Relaxed structures from a DFT study of S substituting for Al at the coincidence interface of RuAl(110) with Si-terminated 3C-SiC(111)

They can include metastable forms and reference structures, such as a clean host or a free molecule. Learned potentials proposed many of the starting structures, and made any amorphous part.

A slab (Al77C80Ru78SSi80, net moment 11 μB), relaxed in r2SCAN with the first 66 atoms held:
316
Lattice="-8.9482 8.4365 0 -5.9655 -12.6547 0 0 0 33.66" pbc="T T F"
Si -3.815 -3.89 14.043
Si -0.074 -0.059 14.044
Si -10.504 2.497 14.022
Si -5.266 -9.76 14.102
Si -7.515 -7.658 14.121
Si -4.512 -6.818 14.068
Si -9.772 -5.571 14.098
Si -6.78 -4.674 14.054
Si -11.979 -3.455 14.092
Si -9.026 -2.583 14.074
Si -6.049 -1.75 14.074
Si -3.044 -0.958 14.117
Si -11.249 -0.465 14.066
Si -8.294 0.38 14.081
Si -5.274 1.254 14.079
Si -2.323 2.077 14.072
Si -7.533 3.328 14.097
Si -4.564 4.195 14.066
Si -9.776 5.386 14.07
Si -6.815 6.277 14.053
C -4.012 -8.504 14.644
C -8.513 -4.281 14.636
C -10.742 -2.168 14.622
C -6.299 4.602 14.642
C -7.003 -9.369 14.675
C -9.242 -7.257 14.709
C -3.278 -5.556 14.661
C -11.516 -5.171 14.701
C -5.529 -3.414 14.696
C -2.553 -2.675 14.686
C -7.768 -1.312 14.749
C -4.812 -0.457 14.726
C -10.011 0.809 14.672
C -7.011 1.589 14.706
C -4.04 2.533 14.726
C -9.258 3.713 14.658
C -8.579 6.693 14.696
C -6.235 -6.356 14.803
C -13.73 -3.068 14.751
C -1.851 0.372 14.762
Ru -6.372 -0.106 16.366
Ru -6.388 -4.475 16.504
Ru -9.369 -4.341 16.546
Ru -3.488 -0.151 16.487
Ru -0.463 -0.214 16.475
Ru -9.481 -8.559 16.567
Ru -6.478 -8.618 16.611
Ru -12.351 -4.352 16.628
Ru -3.326 -4.41 16.563
Ru -9.439 -0.077 16.608
Al -11.008 1.851 16.601
Al -7.975 -6.51 16.725
Al -10.937 -6.439 16.668
Al -4.968 -2.362 16.663
Al -13.923 -2.303 16.742
Al -2.024 -2.256 16.685
Al -10.909 -2.214 16.676
Al -7.884 -2.237 16.699
Ru -12.575 -0.149 16.739
Al -7.847 1.945 16.654
Al -4.851 2.02 16.721
Ru -6.439 4.141 16.685
Al -7.944 6.161 16.658
Al -7.885 -10.7 16.758
Al -4.991 -6.472 16.762
Ru -9.382 3.953 16.754
Si -5.339 -9.701 6.505
Si -7.564 -7.611 6.519
Si -4.591 -6.765 6.51
Si -9.779 -5.51 6.52
Si -6.808 -4.667 6.521
Si -3.834 -3.812 6.505
Si -9.023 -2.555 6.514
Si -6.063 -1.706 6.512
Si -3.094 -0.865 6.515
Si -11.295 -0.419 6.507
Si -0.131 -0.042 6.513
Si -8.303 0.4 6.506
Si -5.321 1.243 6.515
Si -2.344 2.081 6.515
Si -10.543 2.509 6.501
Si -7.565 3.346 6.508
Si -4.574 4.193 6.519
Si -9.809 5.456 6.513
Si -6.838 6.286 6.514
Si -12.04 -3.395 6.851
C -7.062 -9.308 7.13
C -4.079 -8.464 7.121
C -9.297 -7.198 7.139
C -6.317 -6.359 7.139
C -3.332 -5.513 7.108
C -11.534 -5.098 7.105
C -8.546 -4.247 7.134
C -5.566 -3.402 7.125
C -13.781 -2.98 7.093
C -2.586 -2.558 7.128
C -10.78 -2.133 7.096
C -7.798 -1.291 7.132
C -4.82 -0.448 7.136
C -1.841 0.392 7.14
C -10.038 0.814 7.123
C -7.056 1.657 7.126
C -4.071 2.502 7.135
C -9.296 3.766 7.12
C -6.311 4.609 7.123
C -8.556 6.716 7.133
Si -7.055 -9.307 9.033
Si -4.072 -8.467 9.028
Si -9.287 -7.205 9.039
Si -6.307 -6.364 9.038
Si -3.326 -5.52 9.012
Si -8.535 -4.254 9.041
Si -5.557 -3.409 9.026
Si -2.583 -2.567 9.027
Si -7.787 -1.297 9.032
Si -4.815 -0.454 9.035
Si -1.84 0.384 9.039
Si -10.035 0.813 9.023
Si -7.051 1.653 9.026
Si -4.067 2.498 9.037
Si -9.293 3.757 9.021
Si -6.312 4.599 9.026
Si -8.555 6.705 9.037
Si -11.528 -5.102 9.067
Si -13.776 -2.983 9.06
Si -10.773 -2.138 9.063
C -6.555 -11.005 9.649
C -11.028 -6.79 9.648
C -5.056 -5.104 9.639
C -13.27 -4.681 9.648
C -2.078 -4.262 9.636
C -12.514 -1.73 9.646
C -9.524 -0.882 9.638
C -11.771 1.224 9.634
C -8.784 2.065 9.641
C -5.801 2.912 9.646
C -8.043 5.013 9.647
C -8.781 -8.895 9.661
C -5.802 -8.059 9.658
C -8.041 -5.947 9.662
C -10.274 -3.838 9.66
C -7.288 -2.992 9.652
C -4.313 -2.146 9.654
C -1.337 -1.307 9.659
C -6.545 -0.036 9.657
C -3.565 0.803 9.664
Si -5.049 -5.112 11.533
Si -2.075 -4.268 11.533
Si -9.524 -0.885 11.546
Si -11.764 1.212 11.535
Si -8.776 2.058 11.541
Si -5.797 2.916 11.546
Si -8.044 5.001 11.55
Si -6.545 -11.003 11.556
Si -8.778 -8.89 11.566
Si -5.79 -8.066 11.565
Si -11.029 -6.794 11.555
Si -8.032 -5.955 11.564
Si -13.264 -4.684 11.553
Si -10.27 -3.843 11.575
Si -7.284 -2.996 11.551
Si -4.31 -2.156 11.552
Si -12.502 -1.734 11.561
Si -1.335 -1.32 11.559
Si -6.543 -0.034 11.559
Si -3.561 0.801 11.565
C -3.81 -3.849 12.146
C -11.251 -0.473 12.144
C -10.515 2.471 12.134
C -5.283 -9.77 12.176
C -7.514 -7.635 12.196
C -4.548 -6.798 12.164
C -9.774 -5.544 12.182
C -6.776 -4.695 12.16
C -12.014 -3.436 12.172
C -9.008 -2.576 12.166
C -6.039 -1.73 12.176
C -3.068 -0.897 12.201
C -0.092 -0.045 12.161
C -8.276 0.367 12.167
C -5.287 1.23 12.178
C -2.311 2.06 12.175
C -7.527 3.307 12.17
C -4.55 4.177 12.154
C -9.775 5.423 12.16
C -6.809 6.278 12.155
Ru -6.447 -10.723 18.744
Al -7.958 -8.584 18.705
Ru -12.399 -6.478 18.74
Ru -3.459 -6.505 18.742
Ru -9.441 -6.445 18.728
Al -13.894 -4.378 18.742
Al -7.914 -4.359 18.678
Al -4.937 -4.378 18.678
Ru -9.409 -2.262 18.696
Ru -6.422 -2.257 18.67
Ru -12.41 -2.237 18.727
Ru -3.475 -2.238 18.698
Al -10.872 -0.157 18.743
Al -4.962 -0.153 18.697
Al -1.945 -0.173 18.729
Al -7.914 -0.147 18.704
Ru -3.438 1.927 18.742
Ru -9.438 1.999 18.669
Ru -6.419 1.953 18.695
Al -4.901 4.068 18.747
Ru -9.423 6.148 18.677
Al -5.021 -8.595 18.823
Ru -6.463 -6.477 18.766
Al -10.94 -4.347 18.761
Al -10.989 4.078 18.79
Al -7.885 4.072 18.831
Ru -9.412 -8.59 20.841
Ru -9.416 -4.359 20.834
Ru -6.439 -4.361 20.812
Ru -3.487 -4.369 20.839
Al -10.907 -2.255 20.83
Al -7.924 -2.253 20.814
Al -4.957 -2.253 20.826
Al -1.97 -2.265 20.824
Ru -3.46 -0.159 20.835
Ru -0.471 -0.166 20.835
Ru -9.412 -0.141 20.824
Ru -6.439 -0.147 20.814
Al -10.907 1.962 20.837
Al -7.94 1.964 20.813
Al -4.944 1.953 20.844
Ru -9.433 4.067 20.846
Al -7.934 6.165 20.831
Al -7.927 -10.716 20.858
Ru -6.473 -8.595 20.865
Al -10.912 -6.475 20.852
Al -7.947 -6.47 20.852
Al -4.955 -6.487 20.861
Ru -12.411 -4.373 20.853
Al -13.9 -2.261 20.851
Ru -12.4 -0.148 20.852
Ru -6.416 4.06 20.859
Al -4.948 -8.588 22.938
Al -10.907 -4.371 22.945
Al -7.927 -4.367 22.94
Al -4.966 -4.37 22.945
Ru -9.418 -2.259 22.945
Ru -6.445 -2.256 22.946
Al -10.905 -0.151 22.939
Al -1.968 -0.156 22.945
Al -7.929 -0.15 22.936
Al -4.954 -0.149 22.938
Ru -6.452 1.965 22.95
Al -10.927 4.065 22.932
Al -7.926 4.066 22.943
Ru -6.441 -10.703 22.972
Al -7.946 -8.59 22.97
Ru -12.419 -6.487 22.958
Ru -9.415 -6.484 22.963
Ru -6.45 -6.479 22.968
Ru -3.457 -6.478 22.963
Al -13.903 -4.373 22.954
Ru -12.403 -2.264 22.957
Ru -3.462 -2.261 22.95
Ru -9.417 1.958 22.958
Ru -3.45 1.962 22.96
Al -4.94 4.068 22.964
Ru -9.425 6.173 22.957
Ru -6.437 -8.592 25.025
Al -10.915 -6.411 24.997
Ru -12.404 -4.363 25.05
Ru -6.448 -4.368 25.047
Ru -3.46 -4.368 25.032
Ru -12.404 -0.151 25.034
Ru -9.418 -0.153 25.04
Ru -3.461 -0.158 25.049
Ru -0.478 -0.152 25.048
Al -4.954 1.89 24.992
Ru -9.427 4.069 25.014
Al -7.94 -10.694 25.083
Ru -9.477 -8.589 25.125
Al -7.94 -6.487 25.083
Al -4.954 -6.477 25.066
Ru -9.413 -4.365 25.053
Al -13.894 -2.262 25.069
Al -10.906 -2.258 25.055
Al -7.932 -2.26 25.051
Al -4.957 -2.264 25.052
Al -1.971 -2.26 25.06
Ru -6.45 -0.157 25.05
Al -10.911 1.957 25.062
Al -7.923 1.966 25.073
Ru -6.392 4.069 25.116
Al -7.928 6.174 25.078
S -4.954 4.064 27.021
Al -7.774 -8.605 27.143
Al -4.932 -8.602 27.122
Ru -12.353 -6.608 27.14
Ru -9.476 -6.616 27.147
Ru -3.456 -6.48 27.147
Al -13.854 -4.423 27.136
Al -10.901 -4.425 27.125
Al -7.957 -4.415 27.14
Al -4.941 -4.364 27.12
Al -10.919 -0.16 27.118
Al -7.91 -0.109 27.133
Al -4.965 -0.096 27.124
Al -2.012 -0.096 27.137
Ru -6.393 2.092 27.14
Ru -3.516 2.084 27.143
Al -10.931 4.081 27.113
Al -8.092 4.085 27.133
Ru -6.41 -10.733 27.16
Ru -6.428 -6.469 27.162
Ru -12.385 -2.283 27.154
Ru -9.412 -2.263 27.151
Ru -6.45 -2.261 27.15
Ru -3.48 -2.238 27.151
Ru -9.436 1.949 27.152
Ru -9.456 6.215 27.154

A slab (Al77C80Ru78SSi80, net moment 15.6 μB), relaxed in r2SCAN with the first 66 atoms held:
316
Lattice="-8.9482 8.4365 0 -5.9655 -12.6547 0 0 0 33.66" pbc="T T F"
Si -3.815 -3.89 14.043
Si -0.074 -0.059 14.044
Si -10.504 2.497 14.022
Si -5.266 -9.76 14.102
Si -7.515 -7.658 14.121
Si -4.512 -6.818 14.068
Si -9.772 -5.571 14.098
Si -6.78 -4.674 14.054
Si -11.979 -3.455 14.092
Si -9.026 -2.583 14.074
Si -6.049 -1.75 14.074
Si -3.044 -0.958 14.117
Si -11.249 -0.465 14.066
Si -8.294 0.38 14.081
Si -5.274 1.254 14.079
Si -2.323 2.077 14.072
Si -7.533 3.328 14.097
Si -4.564 4.195 14.066
Si -9.776 5.386 14.07
Si -6.815 6.277 14.053
C -4.012 -8.504 14.644
C -8.513 -4.281 14.636
C -10.742 -2.168 14.622
C -6.299 4.602 14.642
C -7.003 -9.369 14.675
C -9.242 -7.257 14.709
C -3.278 -5.556 14.661
C -11.516 -5.171 14.701
C -5.529 -3.414 14.696
C -2.553 -2.675 14.686
C -7.768 -1.312 14.749
C -4.812 -0.457 14.726
C -10.011 0.809 14.672
C -7.011 1.589 14.706
C -4.04 2.533 14.726
C -9.258 3.713 14.658
C -8.579 6.693 14.696
C -6.235 -6.356 14.803
C -13.73 -3.068 14.751
C -1.851 0.372 14.762
Ru -6.372 -0.106 16.366
Ru -6.388 -4.475 16.504
Ru -9.369 -4.341 16.546
Ru -3.488 -0.151 16.487
Ru -0.463 -0.214 16.475
Ru -9.481 -8.559 16.567
Ru -6.478 -8.618 16.611
Ru -12.351 -4.352 16.628
Ru -3.326 -4.41 16.563
Ru -9.439 -0.077 16.608
Al -11.008 1.851 16.601
Al -7.975 -6.51 16.725
Al -10.937 -6.439 16.668
Al -4.968 -2.362 16.663
Al -13.923 -2.303 16.742
Al -2.024 -2.256 16.685
Al -10.909 -2.214 16.676
Al -7.884 -2.237 16.699
Ru -12.575 -0.149 16.739
Al -7.847 1.945 16.654
Al -4.851 2.02 16.721
Ru -6.439 4.141 16.685
Al -7.944 6.161 16.658
Al -7.885 -10.7 16.758
Al -4.991 -6.472 16.762
Ru -9.382 3.953 16.754
S -5.125 2.765 4.737
Si -5.333 -9.704 6.509
Si -7.551 -7.631 6.489
Si -4.592 -6.766 6.502
Si -9.793 -5.527 6.48
Si -6.81 -4.664 6.506
Si -3.834 -3.807 6.495
Si -9.026 -2.561 6.502
Si -6.07 -1.69 6.474
Si -3.075 -0.853 6.487
Si -11.29 -0.419 6.504
Si -0.122 -0.046 6.518
Si -8.292 0.406 6.507
Si -5.29 1.4 6.534
Si -10.546 2.512 6.499
Si -7.578 3.35 6.512
Si -4.624 4.035 6.53
Si -9.813 5.458 6.509
Si -6.826 6.267 6.52
Si -2.344 2.082 6.592
Si -12.036 -3.4 6.848
C -9.335 -7.262 7.02
C -4.826 -0.377 7.022
C -7.049 -9.307 7.149
C -4.074 -8.463 7.119
C -6.323 -6.36 7.126
C -3.337 -5.51 7.103
C -11.533 -5.106 7.099
C -8.554 -4.265 7.114
C -5.568 -3.386 7.106
C -13.774 -2.983 7.096
C -2.593 -2.548 7.12
C -10.778 -2.135 7.091
C -7.798 -1.293 7.121
C -10.032 0.818 7.118
C -7.048 1.668 7.134
C -9.309 3.77 7.127
C -6.31 4.59 7.142
C -8.548 6.707 7.129
C -1.828 0.383 7.156
C -4.021 2.488 7.328
Si -7.048 -9.305 9.048
Si -4.069 -8.465 9.027
Si -9.299 -7.23 8.998
Si -6.309 -6.366 9.024
Si -3.329 -5.517 9.007
Si -8.54 -4.26 9.023
Si -5.561 -3.404 9.008
Si -2.585 -2.564 9.018
Si -7.788 -1.299 9.022
Si -4.816 -0.429 8.996
Si -10.034 0.815 9.02
Si -7.052 1.658 9.034
Si -9.298 3.759 9.023
Si -6.314 4.592 9.039
Si -8.552 6.7 9.037
Si -11.527 -5.105 9.061
Si -13.772 -2.985 9.061
Si -10.772 -2.139 9.059
Si -1.834 0.378 9.053
Si -4.045 2.492 9.147
C -11.025 -6.796 9.637
C -8.054 -5.961 9.627
C -5.061 -5.101 9.628
C -13.268 -4.684 9.646
C -2.084 -4.258 9.634
C -7.293 -2.996 9.639
C -4.32 -2.13 9.621
C -12.512 -1.729 9.644
C -9.523 -0.882 9.633
C -6.543 -0.036 9.645
C -11.77 1.227 9.631
C -8.785 2.067 9.643
C -6.55 -11.006 9.655
C -8.766 -8.883 9.694
C -5.796 -8.055 9.66
C -10.274 -3.841 9.654
C -1.333 -1.314 9.661
C -3.557 0.783 9.696
C -5.804 2.911 9.679
C -8.044 5.01 9.651
Si -8.038 -5.96 11.549
Si -5.051 -5.11 11.526
Si -2.078 -4.267 11.531
Si -7.286 -2.998 11.543
Si -4.314 -2.15 11.538
Si -9.523 -0.886 11.543
Si -11.763 1.214 11.533
Si -8.778 2.058 11.543
Si -6.542 -11.004 11.56
Si -8.77 -8.88 11.584
Si -5.786 -8.063 11.567
Si -11.025 -6.795 11.551
Si -13.262 -4.686 11.552
Si -10.269 -3.843 11.571
Si -12.501 -1.734 11.56
Si -1.333 -1.324 11.561
Si -6.541 -0.036 11.554
Si -3.559 0.787 11.582
Si -5.803 2.916 11.565
Si -8.045 5 11.553
C -6.781 -4.698 12.149
C -3.815 -3.845 12.137
C -11.25 -0.472 12.142
C -10.516 2.473 12.133
C -5.281 -9.768 12.176
C -7.508 -7.629 12.202
C -4.546 -6.794 12.162
C -9.773 -5.545 12.177
C -12.013 -3.437 12.17
C -9.008 -2.576 12.162
C -6.041 -1.732 12.17
C -3.066 -0.906 12.206
C -0.091 -0.047 12.161
C -8.274 0.366 12.163
C -5.287 1.227 12.183
C -2.31 2.06 12.178
C -7.532 3.307 12.178
C -4.549 4.178 12.159
C -9.775 5.421 12.161
C -6.806 6.276 12.151
Ru -6.446 -10.723 18.742
Al -7.959 -8.584 18.709
Ru -12.398 -6.48 18.735
Ru -3.459 -6.506 18.74
Ru -9.44 -6.446 18.725
Al -13.894 -4.379 18.743
Al -7.914 -4.36 18.679
Al -4.935 -4.379 18.678
Ru -9.409 -2.262 18.697
Ru -6.423 -2.258 18.671
Ru -12.41 -2.237 18.727
Ru -3.475 -2.239 18.698
Al -10.874 -0.158 18.743
Al -4.963 -0.154 18.698
Al -1.945 -0.174 18.729
Al -7.913 -0.148 18.704
Ru -3.438 1.927 18.738
Ru -9.439 1.999 18.666
Ru -6.42 1.953 18.691
Ru -9.424 6.146 18.675
Al -5.023 -8.596 18.829
Ru -6.461 -6.479 18.764
Al -10.94 -4.348 18.762
Al -10.987 4.078 18.795
Al -7.884 4.071 18.836
Al -4.9 4.067 18.756
Al -7.924 -10.718 20.847
Al -10.912 -6.479 20.845
Al -7.944 -6.468 20.844
Ru -9.415 -4.362 20.835
Ru -6.435 -4.361 20.812
Ru -3.486 -4.371 20.844
Al -13.897 -2.262 20.848
Al -10.908 -2.258 20.831
Al -7.924 -2.255 20.82
Al -4.956 -2.252 20.827
Al -1.973 -2.267 20.821
Ru -3.459 -0.159 20.835
Ru -0.471 -0.168 20.835
Ru -9.415 -0.143 20.823
Ru -6.441 -0.148 20.814
Al -10.911 1.961 20.833
Al -7.943 1.962 20.805
Al -4.945 1.954 20.837
Al -7.936 6.163 20.821
Ru -9.407 -8.591 20.853
Ru -6.477 -8.596 20.879
Al -4.951 -6.488 20.857
Ru -12.412 -4.376 20.853
Ru -12.402 -0.148 20.857
Ru -9.431 4.065 20.858
Ru -6.418 4.059 20.87
Ru -12.427 -6.494 22.941
Ru -9.407 -6.49 22.947
Al -10.909 -4.375 22.938
Al -7.922 -4.368 22.939
Ru -9.423 -2.263 22.95
Al -10.907 -0.153 22.944
Al -7.935 -0.152 22.935
Al -1.965 -0.158 22.946
Al -4.952 -0.149 22.93
Ru -9.426 1.959 22.946
Ru -6.46 1.967 22.933
Ru -3.442 1.966 22.942
Ru -9.427 6.168 22.944
Ru -6.439 -10.702 22.958
Al -7.956 -8.591 23.015
Al -4.954 -8.592 22.959
Ru -6.442 -6.484 22.957
Ru -3.456 -6.481 22.965
Al -13.906 -4.374 22.955
Al -4.963 -4.372 22.951
Ru -12.402 -2.265 22.959
Ru -6.44 -2.257 22.95
Ru -3.464 -2.263 22.952
Al -10.921 4.065 22.952
Al -7.918 4.063 22.984
Al -4.941 4.066 22.985
Al -10.92 -6.433 24.921
Al -4.952 1.908 24.916
Al -7.905 -6.471 25.048
Ru -12.407 -4.373 25.045
Ru -9.42 -4.374 25.044
Ru -3.457 -4.374 25.038
Al -7.932 -2.262 25.046
Ru -12.408 -0.15 25.041
Ru -9.424 -0.162 25.045
Ru -6.444 -0.152 25.04
Ru -3.46 -0.153 25.043
Al -7.959 1.945 25.037
Al -7.96 6.182 25.045
Al -7.908 -10.707 25.051
Ru -6.452 -8.591 25.065
Al -4.957 -6.479 25.074
Ru -6.442 -4.364 25.052
Al -13.899 -2.261 25.063
Al -10.917 -2.26 25.068
Al -4.947 -2.267 25.066
Al -1.968 -2.265 25.054
Ru -0.479 -0.155 25.058
Al -10.908 1.955 25.071
Ru -9.412 4.065 25.054
Ru -6.397 4.063 25.242
Ru -9.475 -8.588 25.252
Ru -12.275 -6.593 27.039
Ru -9.557 -6.608 27.037
Ru -6.315 2.076 27.031
Ru -3.594 2.067 27.041
Al -4.944 -8.582 27.128
Al -13.847 -4.432 27.13
Al -7.983 -4.427 27.125
Al -4.939 -4.365 27.135
Al -10.904 -4.319 27.103
Al -10.922 -0.163 27.133
Al -4.963 -0.207 27.102
Al -7.884 -0.103 27.117
Al -2.02 -0.093 27.131
Al -10.919 4.056 27.12
Ru -6.416 -10.729 27.164
Al -7.816 -8.609 27.23
Ru -6.446 -6.469 27.171
Ru -3.456 -6.482 27.161
Ru -12.426 -2.266 27.163
Ru -6.474 -2.287 27.152
Ru -3.439 -2.26 27.16
Ru -9.389 -2.242 27.152
Ru -9.416 1.945 27.161
Al -8.051 4.086 27.22
Ru -9.452 6.205 27.157
